Relaxed structures: F-43m ZnTe(110) on Pn-3m Cu2O(110)

3 cells of ZnTe(110) on 3 of Cu2O(110), with [1-1-2] along [1-11]; the film is strained by −1.5% and −1.5% in the plane and +1.2% along its normal. The learned potential PET-MAD placed the film on the substrate, for up to three pairs of terminations. DFT then relaxed up to 6 Å on each side of the interface, with the rest of the substrate held and the rest of the film rigid, and the same atoms of each slab alone.

The interface (96 Cu, 48 O, 27 Te and 27 Zn atoms), relaxed in r2SCAN+rVV10:
198
Lattice="4.2398 5.996 0 -8.4796 5.996 0 0 0 56" pbc="T T F"
Cu -2.422 3.002 7.109
Cu 1.818 3.002 7.109
Cu -2.422 8.998 7.109
O -4.191 3.002 7.762
O 0.049 3.002 7.762
O -6.235 6.001 7.791
O -1.995 6.001 7.791
O 2.245 6.001 7.791
O -4.191 8.998 7.762
Cu -0.877 1.411 7.92
Cu -5.115 4.595 7.924
Cu -0.875 4.595 7.924
Cu -5.117 7.407 7.92
Cu -0.877 7.407 7.92
Cu -5.115 10.591 7.924
Cu -7.337 6.001 9.238
Cu -3.097 6.001 9.238
Cu 1.143 6.001 9.238
Cu -3.316 2.997 9.425
Cu 0.923 2.997 9.425
Cu -3.316 8.993 9.425
O -8.429 6.001 10.738
O -4.189 6.001 10.738
O 0.05 6.001 10.738
Cu -1 1.518 10.781
O -2.087 3.004 10.805
Cu -5.236 4.486 10.776
Cu -0.996 4.486 10.776
Cu -5.24 7.514 10.781
Cu -1 7.514 10.781
O -6.327 9 10.805
O -2.087 9 10.805
Cu -5.236 10.482 10.776
Cu -3.18 2.998 12.26
Cu 1.06 2.998 12.26
Cu -7.42 5.996 12.26
Cu -3.18 5.996 12.26
Cu 1.06 5.996 12.26
Cu -3.18 8.994 12.26
Cu -1.06 1.499 13.759
O -4.24 2.998 13.759
O 0 2.998 13.759
Cu -5.3 4.497 13.759
Cu -1.06 4.497 13.759
Cu 3.18 4.497 13.759
O -6.36 5.996 13.759
O -2.12 5.996 13.759
O 2.12 5.996 13.759
Cu -5.3 7.495 13.759
Cu -1.06 7.495 13.759
O -4.24 8.994 13.759
Cu -3.18 2.998 15.258
Cu 1.06 2.998 15.258
Cu -7.42 5.996 15.258
Cu -3.18 5.996 15.258
Cu 1.06 5.996 15.258
Cu -3.18 8.994 15.258
O 0 0 16.757
Cu -1.06 1.499 16.757
O -2.12 2.998 16.757
O 2.12 2.998 16.757
Cu -5.3 4.497 16.757
Cu -1.06 4.497 16.757
Cu 3.18 4.497 16.757
O -4.24 5.996 16.757
O 0 5.996 16.757
Cu -5.3 7.495 16.757
Cu -1.06 7.495 16.757
O -2.12 8.994 16.757
Cu -3.18 2.998 18.256
Cu 1.06 2.998 18.256
Cu -7.42 5.996 18.256
Cu -3.18 5.996 18.256
Cu 1.06 5.996 18.256
Cu -3.18 8.994 18.256
Cu -1.06 1.499 19.755
O -4.24 2.998 19.755
O 0 2.998 19.755
Cu -5.3 4.497 19.755
Cu -1.06 4.497 19.755
Cu 3.18 4.497 19.755
O -6.36 5.996 19.755
O -2.12 5.996 19.755
O 2.12 5.996 19.755
Cu -5.3 7.495 19.755
Cu -1.06 7.495 19.755
O -4.24 8.994 19.755
Cu -3.18 2.998 21.254
Cu 1.06 2.998 21.254
Cu -7.42 5.996 21.254
Cu -3.18 5.996 21.254
Cu 1.06 5.996 21.254
Cu -3.18 8.994 21.254
O 0 0 22.753
Cu -1.06 1.499 22.753
O -2.12 2.998 22.753
O 2.12 2.998 22.753
Cu -5.3 4.497 22.753
Cu -1.06 4.497 22.753
Cu 3.18 4.497 22.753
O -4.24 5.996 22.753
O 0 5.996 22.753
Cu -5.3 7.495 22.753
Cu -1.06 7.495 22.753
O -2.12 8.994 22.753
Cu -3.18 2.998 24.252
Cu 1.06 2.998 24.252
Cu -7.42 5.996 24.252
Cu -3.18 5.996 24.252
Cu 1.06 5.996 24.252
Cu -3.18 8.994 24.252
Cu -1.049 1.564 25.688
Cu -1.09 4.498 25.708
Cu 3.197 4.549 25.693
O -6.331 5.95 25.737
O 2.143 6.064 25.72
Cu -1.05 7.449 25.714
Cu -5.296 7.473 25.709
O -4.272 9.003 25.72
O 0.026 3.039 25.763
Cu -5.269 4.438 25.772
O -2.183 5.974 25.775
O 0.059 8.938 25.781
Cu 1.315 2.975 27.086
Cu 0.933 5.879 27.094
Cu -7.576 6.19 27.08
Cu -3.122 8.898 27.151
Cu -3.312 5.94 27.255
Cu -3.488 2.913 27.514
Cu 3.188 4.728 28.445
Cu -1.085 7.187 28.362
O -0.296 0.412 28.475
Cu -5.42 4.399 28.522
O -0.23 5.516 28.46
O -2.021 8.756 28.562
O -6.118 9.097 28.603
Cu -1.662 4.341 28.691
Cu -1.599 1.678 28.826
O -4.355 5.93 28.809
Cu -5.268 7.505 28.761
O -2.84 3 29.299
Cu 0.784 4.142 29.349
Cu -7.423 5.825 29.659
Cu -2.863 6.257 29.918
Zn -4.043 3.13 30.834
Te 0.496 2.516 31.267
Zn -5.737 7.149 31.335
Te -6.266 4.587 31.399
Te -0.967 6.775 31.423
Zn 0.959 5.065 31.658
Te -2.972 3.716 33.337
Te 2.736 5.724 33.438
Zn -0.834 2.284 33.534
Te -4.352 7.755 33.482
Zn -3.565 10.241 33.501
Zn -2.249 6.221 33.627
Zn -4.284 3.238 35.592
Zn 1.366 5.219 35.639
Zn -5.738 7.234 35.649
Te 0.597 2.721 35.667
Te -6.445 4.723 35.679
Te -0.779 6.719 35.702
Zn -0.787 2.23 37.83
Te -2.933 3.719 37.829
Te 2.72 5.718 37.829
Zn -2.201 6.228 37.83
Te -4.346 7.717 37.829
Zn -3.614 10.225 37.83
Te 0.6 2.72 40.006
Zn -4.321 3.23 40.007
Te -6.466 4.719 40.006
Zn 1.333 5.228 40.007
Te -0.813 6.717 40.006
Zn -5.734 7.227 40.007
Zn -0.787 2.23 42.183
Te -2.933 3.719 42.183
Te 2.72 5.718 42.183
Zn -2.201 6.228 42.183
Te -4.346 7.717 42.183
Zn -3.614 10.225 42.183
Zn -4.331 3.228 44.326
Zn 1.322 5.226 44.326
Zn -5.744 7.225 44.326
Te 0.583 2.716 44.375
Te -6.483 4.715 44.375
Te -0.83 6.713 44.375
Te -2.924 3.729 46.49
Te 2.729 5.727 46.49
Te -4.337 7.726 46.49
Zn -0.762 2.245 46.619
Zn -2.175 6.242 46.619
Zn -3.589 10.24 46.619
Zn 0.891 5.076 48.164
Zn -6.175 7.074 48.164
Zn -0.522 9.073 48.164
Te 0.44 2.668 48.913
Te -0.973 6.665 48.913
Te -2.387 10.662 48.913

The strained slab of F-43m ZnTe(110) alone (27 Te and 27 Zn atoms), relaxed in r2SCAN+rVV10:
54
Lattice="4.2398 5.996 0 -8.4796 5.996 0 0 0 32" pbc="T T F"
Te 0.426 2.647 7.093
Te -0.987 6.644 7.093
Te -2.399 10.642 7.093
Zn 0.875 5.054 7.845
Zn -6.191 7.053 7.844
Zn -0.538 9.051 7.844
Zn -0.775 2.225 9.388
Zn -2.188 6.222 9.388
Zn -3.602 10.219 9.388
Te -2.937 3.708 9.518
Te 2.716 5.707 9.518
Te -4.351 7.705 9.518
Te 0.573 2.697 11.629
Te -6.494 4.696 11.629
Te -0.841 6.694 11.629
Zn -4.343 3.208 11.681
Zn 1.311 5.207 11.681
Zn -5.756 7.205 11.681
Zn -0.794 2.212 13.824
Te -2.939 3.701 13.824
Te 2.714 5.7 13.824
Zn -2.207 6.21 13.824
Te -4.353 7.699 13.824
Zn -3.62 10.207 13.824
Te 0.594 2.702 16.001
Zn -4.327 3.212 16.001
Te -6.473 4.701 16.001
Zn 1.326 5.21 16.001
Te -0.819 6.699 16.001
Zn -5.74 7.209 16.001
Zn -0.794 2.212 18.178
Te -2.939 3.701 18.178
Te 2.714 5.7 18.178
Zn -2.207 6.21 18.178
Te -4.353 7.699 18.178
Zn -3.62 10.207 18.178
Zn -4.337 3.21 20.32
Zn 1.316 5.208 20.32
Zn -5.751 7.207 20.32
Te 0.576 2.698 20.37
Te -6.49 4.697 20.37
Te -0.837 6.695 20.37
Te -2.93 3.711 22.485
Te 2.723 5.709 22.485
Te -4.344 7.708 22.485
Zn -0.769 2.227 22.614
Zn -2.182 6.224 22.614
Zn -3.595 10.222 22.614
Zn 0.885 5.058 24.159
Zn -6.181 7.056 24.159
Zn -0.528 9.055 24.159
Te 0.433 2.65 24.907
Te -0.98 6.647 24.907
Te -2.393 10.644 24.907
